Relaxed point defects in Li2Mg3Ge2Se8 (P21/m)

Each is one defect in a periodic cell, named by the atoms that it adds and removes. Nearby atoms may have rearranged, and its site needn't be the most stable one. Unless it was free, the lattice is the bulk crystal's, which may come from another functional.

Ge in place of one Li atom (Ge9Li7Mg12Se32, charge +2, atomic moments summing to 0.7 μB), relaxed in r2SCAN:
60
Lattice="-0.0181 7.8509 -6.3641 -0.0181 -7.8509 -6.3641 -13.6592 0 -0.1108" pbc="T T T"
Se -11.377 0.173 -11.267
Se -4.599 0.104 -11.213
Se -7.813 1.958 -11.198
Se -8.119 -1.958 -10.988
Ge -12.518 2.031 -10.222
Mg -3.348 1.922 -9.688
Mg -6.856 -0.01 -9.601
Mg -10.382 -2.059 -9.477
Ge -1.186 -1.912 -8.938
Se -5.626 1.959 -8.213
Se -12.688 -1.964 -8.105
Se -9.084 -3.831 -7.996
Se -2.468 -3.703 -8.037
Se -5.889 -1.958 -7.995
Se -9.141 -0.14 -8.037
Se -2.434 -0.13 -8.001
Se -9.127 4.064 -8.017
Se -2.453 4.078 -8.011
Se -12.695 5.864 -8.024
Se -12.472 -5.85 -7.897
Se -12.491 1.971 -7.908
Li -1.286 -5.778 -7.529
Li -1.3 1.972 -7.359
Ge -8.016 -1.957 -6.966
Ge -8.03 5.894 -6.958
Mg -9.959 1.946 -6.485
Li -13.652 3.882 -6.452
Mg -9.913 -5.873 -6.443
Li -0.036 -3.878 -6.392
Mg -3.736 -1.942 -6.363
Li -0.02 0.003 -6.37
Mg -3.784 5.877 -6.408
Ge -5.666 -5.89 -5.889
Ge -5.678 1.96 -5.881
Li -12.392 -1.964 -5.496
Li -12.419 5.784 -5.294
Se -1.229 5.854 -4.952
Se -1.202 -1.967 -4.941
Se -7.807 1.962 -4.854
Se -4.609 3.833 -4.853
Se -1.002 -5.86 -4.82
Se -11.244 -4.073 -4.839
Se -4.568 -4.06 -4.832
Se -11.26 0.136 -4.846
Se -4.554 0.141 -4.811
Se -11.23 3.707 -4.813
Se -1.008 1.969 -4.748
Se -8.072 -1.955 -4.634
Ge -12.513 1.917 -3.911
Mg -3.309 2.059 -3.371
Mg -6.839 -3.924 -3.243
Mg -10.351 -1.918 -3.159
Mg -6.839 0.014 -3.248
Mg -6.837 3.926 -3.242
Ge -1.176 -2.028 -2.627
Se -5.575 1.96 -1.859
Se -5.885 -1.955 -1.651
Se -2.318 -0.169 -1.584
Se -9.096 -0.101 -1.637
Ge -13.658 0.001 -0.117

Ge in place of one Mg atom (Ge9Li8Mg11Se32, charge +2), relaxed in r2SCAN:
60
Lattice="-0.0181 7.8509 -6.3641 -0.0181 -7.8509 -6.3641 -13.6592 0 -0.1108" pbc="T T T"
Se -11.268 0.144 -11.176
Se -4.706 0.084 -11.13
Se -7.836 1.888 -11.12
Se -8.055 -1.921 -10.95
Ge -12.515 1.957 -10.216
Mg -3.207 1.98 -9.707
Ge -6.856 -0.003 -9.606
Mg -10.504 -1.992 -9.502
Ge -1.195 -1.96 -8.993
Se -5.654 1.916 -8.26
Se -12.72 -1.976 -8.067
Se -5.875 -1.894 -8.09
Se -9.006 -0.093 -8.082
Se -9.088 -3.82 -8.012
Se -2.461 -3.751 -8.033
Se -2.44 -0.146 -8.033
Se -9.105 4.099 -7.989
Se -2.439 4.057 -8.021
Se -5.851 5.888 -7.981
Se -12.495 -5.894 -7.911
Se -12.464 1.95 -7.889
Li -1.299 -5.881 -7.377
Li -1.264 1.954 -7.355
Ge -8.007 -1.994 -6.976
Ge -7.985 5.942 -6.981
Mg -10.15 -5.922 -6.502
Li -13.663 -0.005 -6.467
Mg -10.07 2.036 -6.475
Li -0.017 -3.926 -6.366
Li -0.017 3.925 -6.368
Mg -3.621 5.81 -6.373
Mg -3.546 -1.933 -6.347
Ge -5.686 -5.864 -5.871
Ge -5.708 1.903 -5.865
Li -12.397 -1.971 -5.464
Li -12.427 5.896 -5.492
Se -1.228 5.9 -4.957
Se -1.2 -1.958 -4.935
Se -11.215 0.162 -4.852
Se -7.843 1.957 -4.864
Se -4.584 3.745 -4.859
Se -0.973 -5.877 -4.777
Se -11.233 -4.103 -4.815
Se -4.602 -4.038 -4.837
Se -4.597 0.089 -4.824
Se -0.962 1.957 -4.768
Se -11.253 3.789 -4.827
Se -8.08 -1.971 -4.653
Ge -12.485 1.955 -3.876
Mg -3.21 1.937 -3.356
Mg -6.831 3.879 -3.266
Mg -6.838 -3.885 -3.215
Mg -6.837 -0.002 -3.242
Mg -10.463 -1.946 -3.126
Ge -1.188 -1.962 -2.607
Se -5.593 1.964 -1.829
Se -12.711 -1.96 -1.715
Se -9.077 -0.094 -1.66
Se -2.456 -0.167 -1.631
Li -0.014 0.002 -0.017
